Relaxed point defects in GaIn3N4 (Cm)

Each is one defect in a periodic cell, named by the atoms that it adds and removes. Nearby atoms may have rearranged, and its site needn't be the most stable one. Unless it was free, the lattice is the bulk crystal's, which may come from another functional.

N in place of one In atom (Ga9In26N37, charge +3, atomic moments summing to 0.7 μB), loosely relaxed in r2SCAN:
72
Lattice="0 10.3472 0 9.8622 0 5.3152 9.1588 5.1736 -5.2744" pbc="T T T"
N 9.213 6.888 -4.256
N 9.217 13.81 -4.254
N 9.214 10.349 -4.235
N 12.158 5.171 -3.57
N 12.179 8.615 -3.611
N 12.181 12.071 -3.613
In 11.073 10.344 -3.088
In 11.066 6.915 -3.041
In 11.07 13.771 -3.04
In 7.732 3.458 -2.623
In 14.045 5.178 -2.576
In 7.733 6.894 -2.62
In 14.049 8.63 -2.604
In 7.722 10.35 -2.614
In 14.051 12.073 -2.607
N 7.806 5.174 -1.333
N 14.159 6.901 -1.303
N 7.827 8.621 -1.299
N 14.152 10.351 -1.307
N 7.823 12.078 -1.299
N 14.155 13.801 -1.306
N 4.594 5.168 -0.963
N 4.575 8.582 -1.01
N 4.571 12.1 -1.008
N 10.87 6.942 -0.851
N 10.927 10.342 -0.924
N 10.872 13.74 -0.851
In 16.159 6.89 -0.475
In 16.159 13.799 -0.479
In 3.421 3.458 -0.413
In 9.746 5.167 -0.385
In 3.422 6.878 -0.415
In 3.532 10.339 -0.362
In 16.12 10.342 -0.385
In 9.739 8.703 -0.327
In 9.737 11.981 -0.326
Ga 6.298 1.78 -0.078
Ga 6.301 8.572 -0.078
Ga 12.658 3.458 0.006
Ga 6.339 5.175 -0.036
Ga 12.658 6.891 0.008
Ga 0.173 10.348 0.019
Ga 12.669 10.349 -0.019
N 6.142 10.35 0.881
N 6.415 3.437 1.058
N 12.739 5.174 1.071
N 6.419 6.914 1.056
N 12.705 8.625 1.066
N 12.707 12.07 1.068
N 15.764 6.859 1.602
N 15.763 13.821 1.599
N 9.332 5.168 1.699
N 15.721 10.34 1.686
N 9.179 9.159 1.945
N 9.172 11.537 1.941
In 8.22 3.401 2.233
In 14.618 5.167 2.193
In 8.222 6.935 2.234
In 14.626 8.593 2.152
In 14.626 12.089 2.155
N 8.825 10.345 2.533
In 11.24 5.173 2.666
In 11.343 12.044 2.749
In 11.346 8.65 2.752
N 8.325 10.348 3.827
N 11.305 3.445 3.954
N 11.304 6.901 3.954
N 11.428 10.348 4.01
N 8.123 3.445 4.343
N 8.123 6.894 4.344
Ga 9.848 3.46 5.279
Ga 9.849 6.893 5.28

N in place of one In atom (Ga9In26N37, charge +1, atomic moments summing to 0.7 μB), loosely relaxed in r2SCAN:
72
Lattice="0 10.3472 0 9.8622 0 5.3152 9.1588 5.1736 -5.2744" pbc="T T T"
N 9.203 6.893 -4.255
N 9.207 13.805 -4.254
N 9.208 10.348 -4.239
N 12.174 8.616 -3.611
N 12.174 12.072 -3.614
N 12.133 5.172 -3.515
In 11.065 10.344 -3.083
In 11.05 6.912 -3.038
In 11.052 13.776 -3.037
In 7.724 3.449 -2.623
In 14.091 5.177 -2.613
In 7.722 6.904 -2.62
In 14.054 8.617 -2.613
In 7.717 10.349 -2.609
In 14.054 12.083 -2.615
N 7.799 5.175 -1.338
N 14.152 6.898 -1.301
N 7.817 8.622 -1.301
N 14.141 10.35 -1.32
N 7.814 12.076 -1.301
N 14.149 13.802 -1.303
N 4.573 1.794 -1.052
N 4.578 8.54 -1.052
N 4.591 5.168 -0.967
N 10.913 10.346 -0.924
N 10.85 6.959 -0.838
N 10.852 13.728 -0.837
In 16.177 6.852 -0.502
In 16.175 13.834 -0.505
In 3.417 3.454 -0.422
In 9.74 5.169 -0.383
In 3.416 6.883 -0.425
In 16.116 10.342 -0.408
In 9.712 8.719 -0.281
In 3.674 10.34 -0.283
In 9.709 11.97 -0.277
Ga 6.332 5.175 -0.028
Ga 12.652 6.901 -0.001
Ga 6.288 8.639 -0.047
Ga 0.158 10.349 -0.027
Ga 12.66 10.35 -0.023
Ga 6.284 12.058 -0.049
Ga 12.652 13.796 0
N 6.048 10.348 0.856
N 6.41 3.431 1.049
N 6.412 6.918 1.048
N 12.729 5.176 1.068
N 12.707 8.628 1.061
N 12.711 12.069 1.063
N 15.766 6.853 1.58
N 15.767 13.831 1.578
N 9.311 5.17 1.7
N 15.723 10.34 1.668
N 9.253 9.13 1.967
N 9.271 11.557 1.978
In 14.622 8.587 2.136
In 14.626 12.097 2.137
In 8.235 3.351 2.212
In 14.617 5.168 2.188
In 8.233 6.987 2.215
N 8.8 10.345 2.52
In 11.222 5.173 2.665
In 11.342 8.682 2.769
In 11.354 12.01 2.775
N 8.381 10.345 3.886
N 11.3 3.45 3.953
N 11.299 6.897 3.952
N 11.521 10.344 4.076
N 8.116 3.44 4.331
N 8.115 6.897 4.334
Ga 9.842 3.454 5.274
Ga 9.842 6.896 5.275

Ga in place of one N atom (Ga10In27N35, charge +2), loosely relaxed in r2SCAN:
72
Lattice="0 10.3472 0 9.8622 0 5.3152 9.1588 5.1736 -5.2744" pbc="T T T"
Ga 9.971 5.24 -4.693
N 9.202 10.336 -4.227
N 9.331 6.975 -4.112
N 9.325 13.754 -4.135
N 11.878 5.205 -3.74
N 12.239 12.025 -3.605
In 11.054 10.349 -3.074
In 11.151 7.093 -2.865
In 11.152 13.656 -2.928
In 13.892 5.193 -2.663
In 7.72 3.464 -2.643
In 7.722 6.912 -2.646
In 7.72 10.358 -2.591
In 14.099 12.039 -2.605
N 7.776 5.189 -1.357
N 13.977 6.902 -1.376
N 14.058 13.822 -1.353
N 7.801 8.623 -1.295
N 14.17 10.359 -1.277
N 7.79 12.097 -1.329
N 4.552 8.543 -1.066
N 4.534 1.782 -1.027
N 4.58 5.171 -0.975
N 10.895 10.359 -0.919
N 17.249 12.062 -0.903
N 10.906 3.49 -0.848
N 10.838 6.969 -0.775
In 16.072 6.786 -0.613
In 3.603 10.333 -0.459
In 3.39 3.472 -0.427
In 9.704 5.196 -0.394
In 3.411 6.86 -0.41
In 16.139 10.295 -0.358
In 9.746 12.096 -0.386
In 15.994 13.763 -0.401
In 9.695 8.715 -0.247
Ga 6.259 1.812 -0.108
Ga 6.265 8.58 -0.083
Ga 6.308 5.186 -0.045
Ga 12.625 6.891 0.026
Ga 12.654 10.375 -0.028
Ga 12.636 3.47 0.05
N 6.122 10.356 0.886
N 6.401 3.473 1.035
N 6.398 6.912 1.037
N 12.773 8.637 1.031
N 12.741 5.189 1.102
N 12.705 12.069 1.077
N 15.782 6.842 1.51
N 9.344 1.76 1.671
N 3.077 3.517 1.655
N 15.71 3.455 1.66
N 9.358 5.236 1.687
N 15.724 10.346 1.709
N 9.28 8.83 1.953
In 14.676 8.569 2.099
In 7.88 10.642 2.093
In 8.263 3.508 2.197
In 14.621 5.192 2.205
In 8.234 6.927 2.205
In 14.587 12.066 2.156
In 11.416 8.537 2.635
In 11.202 1.705 2.69
In 4.935 3.499 2.66
In 11.227 5.146 2.684
N 11.297 3.427 3.976
N 11.307 6.879 3.983
Ga 9.256 9.406 4.031
N 11.257 10.287 4.005
N 8.107 3.394 4.354
Ga 9.84 3.429 5.287
Ga 9.851 6.857 5.31

Ga in place of one N atom (Ga10In27N35, charge +4), loosely relaxed in r2SCAN:
72
Lattice="0 10.3472 0 9.8622 0 5.3152 9.1588 5.1736 -5.2744" pbc="T T T"
Ga 9.79 5.175 -4.772
N 9.193 10.347 -4.207
N 9.265 6.946 -4.105
N 9.262 13.75 -4.104
N 11.897 5.17 -3.748
N 12.232 8.661 -3.566
N 12.231 12.027 -3.568
In 11.056 10.343 -3.066
In 11.132 7.014 -2.952
In 11.13 13.673 -2.956
In 13.933 5.177 -2.603
In 7.731 10.348 -2.581
In 7.731 3.431 -2.543
In 7.734 6.918 -2.542
In 14.086 8.648 -2.541
In 14.085 12.05 -2.543
N 7.784 5.174 -1.281
N 14.146 6.865 -1.299
N 14.143 13.833 -1.304
N 14.193 10.35 -1.241
N 4.453 1.814 -1.082
N 4.459 8.518 -1.085
N 7.83 8.697 -1.125
N 7.829 11.997 -1.125
N 4.582 5.167 -0.927
N 17.256 8.552 -0.903
N 10.93 10.34 -0.898
N 17.255 12.129 -0.902
N 10.964 3.505 -0.842
N 10.962 6.836 -0.834
In 3.364 3.507 -0.379
In 3.364 6.828 -0.382
In 16.157 6.782 -0.428
In 3.645 10.339 -0.397
In 16.172 10.34 -0.351
In 16.145 13.889 -0.422
In 9.718 5.168 -0.34
In 9.934 8.562 -0.303
In 9.938 12.126 -0.309
Ga 6.115 1.897 -0.091
Ga 6.117 8.45 -0.091
Ga 6.296 5.175 0.019
Ga 18.98 8.613 0.042
Ga 12.691 10.348 -0.003
Ga 18.98 12.083 0.043
Ga 12.712 3.504 0.053
Ga 12.713 6.845 0.055
N 5.92 10.346 0.834
In 7.986 10.348 0.792
N 6.368 3.461 1.082
N 6.371 6.887 1.083
N 12.718 8.614 1.061
N 12.715 12.081 1.059
N 12.77 5.174 1.153
N 15.78 3.467 1.661
N 9.312 5.171 1.731
N 15.787 6.861 1.654
N 15.738 10.338 1.724
N 9.261 11.841 1.849
N 9.255 8.85 1.859
In 14.632 8.585 2.106
In 14.628 12.091 2.108
In 8.234 3.396 2.22
In 8.234 6.945 2.223
In 14.649 5.167 2.264
In 11.345 1.798 2.715
In 11.206 5.174 2.7
In 11.344 8.551 2.715
Ga 9.101 10.349 3.273
N 11.029 10.347 3.947
N 11.278 3.463 4.009
N 11.276 6.886 4.009

Ga in place of one N atom (Ga10In27N35, charge -2), loosely relaxed in r2SCAN:
72
Lattice="0 10.3472 0 9.8622 0 5.3152 9.1588 5.1736 -5.2744" pbc="T T T"
N 9.254 6.927 -4.264
N 9.252 13.767 -4.262
N 9.192 10.35 -4.228
N 12.043 5.168 -3.553
N 12.204 8.637 -3.601
N 12.203 12.051 -3.603
In 11.054 6.942 -3.062
In 11.06 10.344 -3.086
In 11.054 13.744 -3.062
In 7.74 6.854 -2.714
In 7.74 13.827 -2.707
In 14.084 8.609 -2.607
In 7.71 10.344 -2.577
In 14.086 12.106 -2.617
In 13.876 5.195 -2.405
N 7.815 5.169 -1.372
N 7.853 8.53 -1.428
N 7.844 12.149 -1.4
N 14.134 10.359 -1.322
N 14.087 6.978 -1.19
N 14.094 13.744 -1.208
N 4.523 8.521 -1.067
N 4.548 1.793 -1.041
N 4.593 5.158 -0.984
N 10.898 6.91 -0.913
N 10.893 10.343 -0.941
N 10.903 13.778 -0.913
N 17.378 5.169 -0.797
In 3.413 3.47 -0.405
In 9.76 5.169 -0.408
In 3.408 6.848 -0.411
In 16.115 6.855 -0.434
In 16.101 10.346 -0.404
In 16.117 13.83 -0.434
In 9.734 8.627 -0.347
In 3.609 10.328 -0.294
In 9.744 12.061 -0.346
Ga 6.311 8.408 -0.159
Ga 6.319 1.954 -0.13
Ga 6.333 5.178 -0.061
Ga 12.605 6.942 0.049
Ga 0.1 10.348 0.011
Ga 12.643 10.351 -0.026
Ga 12.615 13.761 0.043
N 6.408 3.558 1.04
N 6.408 6.795 1.03
N 12.7 5.177 1.085
N 12.726 8.662 1.075
Ga 6.377 10.337 1.069
N 12.737 12.042 1.073
N 15.714 6.873 1.648
N 9.533 1.782 1.747
N 15.716 3.458 1.65
N 9.346 5.175 1.665
N 9.519 8.571 1.748
N 15.73 10.342 1.679
In 14.609 8.606 2.137
In 8.269 3.419 2.174
In 14.586 5.166 2.185
In 8.262 6.93 2.17
In 14.614 12.073 2.15
In 8.475 10.356 2.332
In 11.201 5.176 2.681
In 11.362 1.726 2.77
In 11.353 8.631 2.769
N 11.319 3.491 4.009
N 11.313 6.865 4.002
N 11.458 10.351 4.055
N 8.087 3.443 4.332
N 8.088 6.897 4.33
Ga 9.822 3.463 5.272
Ga 9.822 6.886 5.27

Ga in place of one N atom (Ga10In27N35, charge +3, atomic moments summing to 0.7 μB), loosely relaxed in r2SCAN:
72
Lattice="0 10.3472 0 9.8622 0 5.3152 9.1588 5.1736 -5.2744" pbc="T T T"
Ga 9.972 5.3 -4.688
N 9.202 10.346 -4.226
N 9.27 13.81 -4.234
N 9.317 7.008 -4.094
N 11.868 5.223 -3.741
N 12.247 8.7 -3.604
N 12.213 12.044 -3.616
In 11.057 10.355 -3.07
In 11.118 13.674 -2.965
In 11.144 7.116 -2.859
In 7.704 3.469 -2.657
In 13.877 5.196 -2.665
In 7.722 6.92 -2.607
In 14.105 8.679 -2.6
In 7.723 10.361 -2.583
In 14.077 12.045 -2.615
N 7.784 5.18 -1.352
N 14.038 6.891 -1.366
N 14.036 13.825 -1.367
N 7.811 8.636 -1.267
N 14.18 10.376 -1.276
N 7.785 12.107 -1.332
N 4.552 8.552 -1.057
N 4.524 1.76 -1.02
N 4.581 5.154 -0.969
N 10.894 3.482 -0.879
N 10.897 10.359 -0.913
N 10.862 6.956 -0.771
In 16.083 6.826 -0.533
In 3.574 10.321 -0.462
In 3.392 3.46 -0.415
In 9.712 5.19 -0.391
In 3.427 6.848 -0.413
In 16.151 10.341 -0.36
In 9.74 12.096 -0.391
In 15.953 13.796 -0.411
In 9.725 8.702 -0.247
Ga 6.254 1.809 -0.103
Ga 6.263 8.579 -0.072
Ga 12.621 3.463 0.037
Ga 6.308 5.171 -0.046
Ga 12.651 6.877 0.025
Ga 12.66 10.383 -0.029
N 6.142 10.356 0.923
N 6.394 3.464 1.036
N 6.387 6.905 1.035
N 12.795 8.634 1.016
N 12.739 5.177 1.093
N 12.692 12.071 1.08
N 15.778 6.844 1.566
N 9.328 1.743 1.68
N 15.697 3.455 1.65
N 9.361 5.213 1.69
N 15.735 10.36 1.703
N 9.308 8.784 1.98
In 7.94 10.568 2.031
In 14.685 8.59 2.108
In 8.249 3.496 2.191
In 14.608 5.184 2.215
In 8.225 6.9 2.182
In 14.579 12.07 2.158
In 11.45 8.502 2.618
In 11.191 1.695 2.693
In 11.233 5.127 2.682
N 11.299 3.41 3.983
N 11.325 6.864 3.975
Ga 9.282 9.351 4.031
N 11.183 10.257 4
N 8.104 3.41 4.354
N 8.117 6.961 4.352
Ga 9.842 3.445 5.29
Ga 9.872 6.842 5.297

Ga in place of one N atom (Ga10In27N35, charge -1, atomic moments summing to 0.7 μB), loosely relaxed in r2SCAN:
72
Lattice="0 10.3472 0 9.8622 0 5.3152 9.1588 5.1736 -5.2744" pbc="T T T"
N 9.28 13.778 -4.25
N 9.28 6.923 -4.245
N 9.196 10.351 -4.228
N 12.17 5.169 -3.564
N 12.209 8.639 -3.605
N 12.206 12.047 -3.61
In 11.098 6.926 -3.068
In 11.061 10.344 -3.087
In 11.096 13.759 -3.069
In 7.751 6.862 -2.701
In 7.757 13.829 -2.702
In 14.084 8.624 -2.612
In 7.705 10.345 -2.589
In 13.938 5.176 -2.336
N 7.813 5.171 -1.369
N 7.835 8.546 -1.409
N 7.849 12.143 -1.403
N 14.14 10.354 -1.311
N 14.104 6.982 -1.2
N 14.108 13.718 -1.204
N 4.503 8.519 -1.069
N 4.545 1.787 -1.033
N 4.585 5.159 -0.984
N 10.902 6.904 -0.923
N 10.893 10.342 -0.944
N 10.911 13.786 -0.923
N 17.356 5.171 -0.747
In 3.409 3.47 -0.411
In 9.756 5.168 -0.41
In 3.389 6.841 -0.421
In 16.12 6.884 -0.399
In 9.737 8.626 -0.367
In 3.567 10.327 -0.358
In 16.11 10.346 -0.397
In 9.752 12.064 -0.365
In 16.121 13.804 -0.4
Ga 6.321 1.974 -0.152
Ga 6.276 8.378 -0.17
Ga 6.327 5.176 -0.065
Ga 12.607 6.933 0.043
Ga 12.639 10.348 -0.027
Ga 0.094 10.351 0.024
Ga 12.615 13.759 0.045
N 6.407 3.559 1.038
N 6.403 6.79 1.032
Ga 6.39 10.335 1.02
N 12.713 5.174 1.077
N 12.705 8.65 1.068
N 12.724 12.043 1.075
N 9.481 1.766 1.73
N 15.72 3.449 1.675
N 9.354 5.182 1.662
N 15.717 6.881 1.671
N 9.447 8.617 1.728
N 15.718 10.338 1.681
In 14.592 8.605 2.135
In 8.262 3.44 2.176
In 14.594 5.165 2.19
In 8.255 6.923 2.172
In 14.604 12.071 2.154
In 8.452 10.379 2.416
In 11.211 5.176 2.674
In 4.925 6.907 2.654
In 11.311 8.63 2.745
In 11.331 1.733 2.751
N 11.318 3.486 3.996
N 11.301 6.874 3.983
N 11.422 10.352 4.035
N 8.101 3.445 4.335
N 8.099 6.897 4.333
Ga 9.836 3.463 5.277
Ga 9.832 6.889 5.274

In in place of one N atom (Ga9In28N35, charge +2), loosely relaxed in r2SCAN:
72
Lattice="0 10.3472 0 9.8622 0 5.3152 9.1588 5.1736 -5.2744" pbc="T T T"
Ga 10.103 5.324 -4.663
N 9.201 10.339 -4.224
N 9.308 13.809 -4.196
N 9.371 7.015 -4.089
N 11.917 5.218 -3.717
In 11.056 10.352 -3.079
In 11.154 13.671 -2.932
In 11.19 7.122 -2.828
In 7.724 3.464 -2.656
In 13.927 5.197 -2.663
In 7.732 6.911 -2.657
In 7.714 10.353 -2.59
N 7.77 5.188 -1.371
N 14.003 6.894 -1.36
N 13.972 13.792 -1.389
N 7.81 8.617 -1.305
N 14.185 10.366 -1.276
N 7.796 12.097 -1.338
N 4.569 8.525 -1.082
N 4.533 1.777 -1.002
N 4.58 5.169 -0.969
N 10.878 3.496 -0.859
N 10.905 10.354 -0.929
N 17.265 12.11 -0.902
N 10.853 6.957 -0.76
In 16.09 6.796 -0.612
In 3.396 3.473 -0.42
In 9.688 5.202 -0.397
In 3.402 6.861 -0.442
In 3.65 10.309 -0.448
In 16.161 10.294 -0.364
In 9.754 12.091 -0.404
In 9.709 8.704 -0.266
In 15.782 13.608 -0.332
Ga 6.265 1.821 -0.116
Ga 6.31 5.18 -0.052
Ga 6.275 8.558 -0.099
Ga 0.02 6.832 -0.005
Ga 12.634 6.885 0.047
Ga 12.658 10.366 -0.027
Ga 12.589 3.467 0.052
N 6.117 10.344 0.862
N 6.413 3.47 1.03
N 6.4 6.904 1.029
N 12.756 8.639 1.044
N 12.746 5.178 1.101
N 12.705 12.067 1.069
N 15.787 6.831 1.507
N 3.05 6.862 1.635
N 9.375 1.764 1.66
N 15.679 3.419 1.721
N 3.106 3.534 1.667
N 9.354 5.231 1.686
N 15.725 10.338 1.697
N 9.267 8.819 1.904
In 7.921 10.624 1.986
In 14.668 8.559 2.085
In 8.273 3.495 2.19
In 14.621 5.188 2.217
In 8.235 6.929 2.191
In 14.559 12.028 2.196
In 4.912 6.835 2.623
In 11.36 8.588 2.645
In 11.22 1.716 2.698
In 4.966 3.494 2.667
In 11.226 5.157 2.675
N 11.311 3.446 3.974
N 11.298 6.895 3.964
N 11.316 10.321 4.029
In 9.072 9.482 4.272
N 8.133 3.397 4.35
Ga 9.862 3.44 5.288

In in place of one N atom (Ga9In28N35, charge +4), loosely relaxed in r2SCAN:
72
Lattice="0 10.3472 0 9.8622 0 5.3152 9.1588 5.1736 -5.2744" pbc="T T T"
Ga 9.886 5.174 -4.72
N 9.192 10.347 -4.219
N 9.282 6.948 -4.103
N 9.278 13.747 -4.103
N 11.907 5.169 -3.74
N 12.236 8.667 -3.575
N 12.237 12.02 -3.575
In 11.054 10.343 -3.078
In 11.154 7.022 -2.944
In 11.15 13.664 -2.95
In 13.936 5.177 -2.621
In 14.088 8.661 -2.556
In 7.73 10.347 -2.59
In 14.09 12.038 -2.556
In 7.737 3.429 -2.547
In 7.741 6.918 -2.547
N 7.774 5.173 -1.288
N 14.114 6.872 -1.314
N 14.114 13.827 -1.318
N 14.199 10.35 -1.244
N 4.462 1.809 -1.067
N 4.467 8.526 -1.069
N 7.833 8.697 -1.139
N 7.832 11.997 -1.136
N 4.573 5.167 -0.91
N 10.929 10.342 -0.912
N 10.967 3.522 -0.849
N 10.963 6.821 -0.84
In 3.36 3.497 -0.389
In 3.362 6.838 -0.39
In 16.064 6.874 -0.377
In 3.603 10.342 -0.428
In 16.175 10.34 -0.35
In 16.061 13.804 -0.375
In 9.707 5.168 -0.35
In 9.944 8.549 -0.33
In 9.948 12.142 -0.337
Ga 6.123 1.885 -0.084
Ga 6.127 8.464 -0.084
Ga 6.293 5.176 0.02
Ga 18.99 8.609 0.036
Ga 12.69 10.348 -0.013
Ga 18.989 12.087 0.037
Ga 12.702 3.505 0.057
Ga 12.702 6.845 0.06
N 5.957 10.348 0.844
In 8.03 10.348 0.771
N 12.716 12.08 1.048
N 6.374 3.463 1.079
N 6.376 6.887 1.08
N 12.717 8.616 1.051
N 12.779 5.174 1.154
N 15.761 3.455 1.697
N 9.325 5.171 1.722
N 15.767 6.874 1.694
N 15.735 10.339 1.723
N 9.28 8.796 1.8
N 9.285 11.892 1.793
In 14.611 8.602 2.127
In 14.608 12.076 2.128
In 8.238 3.412 2.206
In 8.237 6.93 2.207
In 14.641 5.167 2.29
In 11.337 1.781 2.7
In 11.212 5.174 2.698
In 11.334 8.567 2.702
In 8.957 10.346 3.457
N 11.278 3.455 3.996
N 11.277 6.891 3.998
N 11.191 10.346 3.993
N 8.102 3.382 4.364
N 8.101 6.952 4.364

In in place of one N atom (Ga9In28N35, charge -2), relaxed in r2SCAN:
72
Lattice="0 10.3472 0 9.8622 0 5.3152 9.1588 5.1736 -5.2744" pbc="T T T"
N 9.261 6.935 -4.272
N 9.26 13.758 -4.269
N 9.191 10.35 -4.23
N 11.997 5.17 -3.553
N 12.205 8.641 -3.599
N 12.205 12.048 -3.604
In 11.039 6.961 -3.056
In 11.056 10.346 -3.083
In 11.043 13.727 -3.056
In 7.743 6.84 -2.74
In 7.746 13.833 -2.73
In 14.083 8.608 -2.607
In 7.713 10.343 -2.583
In 13.771 5.206 -2.324
N 7.857 8.513 -1.456
N 7.815 5.167 -1.384
N 7.846 12.16 -1.414
N 14.133 10.362 -1.326
N 14.066 6.999 -1.163
N 14.079 13.735 -1.192
N 4.542 1.801 -1.052
N 4.506 8.507 -1.089
N 4.595 5.156 -0.992
N 10.89 6.912 -0.91
N 10.888 10.343 -0.94
N 10.899 13.777 -0.91
N 17.392 5.169 -0.756
In 3.409 3.479 -0.401
In 9.754 5.168 -0.409
In 3.402 6.834 -0.411
In 16.108 6.85 -0.45
In 16.101 10.346 -0.412
In 16.112 13.834 -0.446
In 9.722 8.63 -0.345
In 3.609 10.323 -0.286
In 9.739 12.06 -0.343
Ga 6.312 2.039 -0.182
Ga 6.303 8.34 -0.216
Ga 6.335 5.181 -0.072
Ga 0.121 10.347 0.032
Ga 12.642 10.351 -0.029
Ga 12.586 6.956 0.067
Ga 12.602 13.748 0.057
N 6.407 3.583 1.037
N 6.408 6.777 1.023
N 12.69 5.177 1.086
N 12.729 8.672 1.077
In 6.416 10.338 1.144
N 12.745 12.034 1.073
N 15.717 3.46 1.642
N 15.712 6.866 1.637
N 9.339 5.176 1.663
N 15.734 10.34 1.675
N 9.578 1.814 1.752
N 9.557 8.549 1.754
In 14.615 8.602 2.119
In 14.621 12.073 2.138
In 8.268 3.415 2.173
In 14.579 5.163 2.177
In 8.261 6.935 2.168
In 8.622 10.364 2.409
In 11.191 5.174 2.679
In 4.929 6.936 2.653
In 11.402 1.745 2.781
In 11.388 8.613 2.78
N 11.322 3.501 4.017
N 11.313 6.854 4.008
N 11.456 10.351 4.048
N 8.084 3.441 4.329
N 8.085 6.899 4.326
Ga 9.819 3.465 5.27
Ga 9.819 6.882 5.267

In in place of one N atom (Ga9In28N35, charge -4), loosely relaxed in r2SCAN:
72
Lattice="0 10.3472 0 9.8622 0 5.3152 9.1588 5.1736 -5.2744" pbc="T T T"
N 9.022 6.97 -4.326
N 9.209 10.347 -4.251
N 8.997 13.728 -4.329
N 12.166 8.665 -3.6
N 12.164 11.97 -3.596
In 12.367 15.454 -3.541
In 10.856 7.054 -3.064
In 11.043 10.318 -3.056
In 10.815 13.558 -3.046
In 14.016 8.563 -2.579
In 7.722 10.357 -2.637
In 14.008 12.163 -2.575
In 7.702 3.477 -2.536
In 7.711 6.897 -2.544
In 14.516 5.188 -2.274
N 7.809 8.656 -1.317
N 14.096 10.36 -1.343
N 7.809 12.065 -1.317
N 7.814 5.189 -1.242
N 14.312 7.034 -1.105
N 4.663 8.568 -1.094
N 4.662 12.125 -1.083
N 14.323 13.689 -1.095
N 4.551 5.18 -0.94
N 10.914 10.341 -0.898
N 10.923 6.978 -0.83
N 10.92 13.708 -0.817
In 3.438 10.352 -0.748
In 16.058 10.339 -0.467
In 3.455 3.406 -0.382
In 9.86 5.171 -0.438
In 3.45 6.956 -0.373
In 9.74 8.646 -0.36
In 9.739 12.034 -0.354
In 16.303 6.954 -0.28
In 16.312 13.731 -0.266
Ga 6.271 5.184 -0.005
Ga 12.692 6.922 -0.006
Ga 6.307 8.667 -0.021
Ga 12.658 10.348 -0.007
Ga 6.312 12.039 -0.019
Ga 12.697 13.778 -0.005
N 6.344 3.444 1.045
N 6.339 6.922 1.049
N 6.579 10.359 1.038
N 12.736 5.178 1.058
N 12.747 8.644 1.073
N 12.746 12.06 1.073
N 9.387 5.17 1.643
N 15.743 10.345 1.622
N 9.37 1.769 1.707
N 15.736 3.49 1.747
N 15.746 6.847 1.734
N 9.374 8.567 1.703
In 8.22 3.476 2.138
In 8.217 6.866 2.137
In 14.64 8.596 2.113
In 14.635 12.089 2.119
In 14.57 5.174 2.228
In 8.385 10.34 2.203
In 11.249 1.79 2.656
In 11.246 5.186 2.673
In 11.252 8.58 2.66
N 11.221 10.363 3.831
N 11.352 3.477 3.983
N 11.348 6.893 3.987
N 8.131 3.51 4.277
N 8.126 6.822 4.275
N 8.1 10.342 4.324
Ga 9.832 3.505 5.23
Ga 9.827 6.838 5.227
Ga 9.87 10.349 5.268

In in place of one N atom (Ga9In28N35, charge +3, atomic moments summing to 0.7 μB), loosely relaxed in r2SCAN:
72
Lattice="0 10.3472 0 9.8622 0 5.3152 9.1588 5.1736 -5.2744" pbc="T T T"
Ga 10.085 5.351 -4.672
N 9.196 10.344 -4.226
N 9.269 13.841 -4.247
N 9.354 7.029 -4.084
N 11.908 5.229 -3.724
N 12.27 8.71 -3.594
In 11.053 10.352 -3.076
In 11.137 13.688 -2.956
In 11.18 7.128 -2.834
In 7.713 3.47 -2.657
In 13.911 5.201 -2.666
In 7.736 6.917 -2.623
In 7.716 10.356 -2.584
N 7.775 5.184 -1.36
N 14.066 6.881 -1.35
N 13.943 13.795 -1.406
N 7.819 8.629 -1.282
N 14.194 10.378 -1.277
N 7.792 12.102 -1.336
N 4.569 8.537 -1.068
N 4.527 1.769 -0.997
N 4.577 5.162 -0.959
N 10.867 3.493 -0.881
N 10.91 10.356 -0.924
N 10.881 6.942 -0.763
In 16.106 6.812 -0.525
In 3.619 10.309 -0.46
In 3.394 3.468 -0.408
In 9.694 5.199 -0.391
In 3.409 6.857 -0.441
In 16.168 10.323 -0.364
In 9.753 12.092 -0.409
In 9.739 8.687 -0.276
In 15.738 13.626 -0.342
Ga 6.26 1.826 -0.112
Ga 6.272 8.557 -0.09
Ga 12.574 3.464 0.045
Ga 6.308 5.174 -0.048
Ga 0.033 6.83 -0.008
Ga 12.663 6.876 0.045
Ga 12.666 10.373 -0.028
N 6.134 10.35 0.894
N 6.407 3.467 1.034
N 6.391 6.901 1.031
N 12.78 8.635 1.032
N 12.748 5.17 1.097
N 12.697 12.072 1.071
N 15.783 6.834 1.567
N 3.026 6.873 1.63
N 9.361 1.751 1.667
N 15.677 3.425 1.709
N 9.358 5.214 1.693
N 15.732 10.352 1.694
N 9.3 8.776 1.908
In 7.984 10.553 1.889
In 14.677 8.578 2.1
In 8.262 3.487 2.185
In 14.611 5.181 2.23
In 8.229 6.907 2.176
In 14.556 12.035 2.197
In 4.892 6.837 2.614
In 11.394 8.568 2.632
In 11.215 1.712 2.7
In 4.972 3.495 2.68
In 11.232 5.148 2.677
N 11.309 3.436 3.98
N 11.307 6.89 3.959
N 11.282 10.308 4.018
In 9.077 9.434 4.237
N 8.121 3.399 4.349
N 8.118 7.001 4.362
Ga 9.858 3.448 5.287
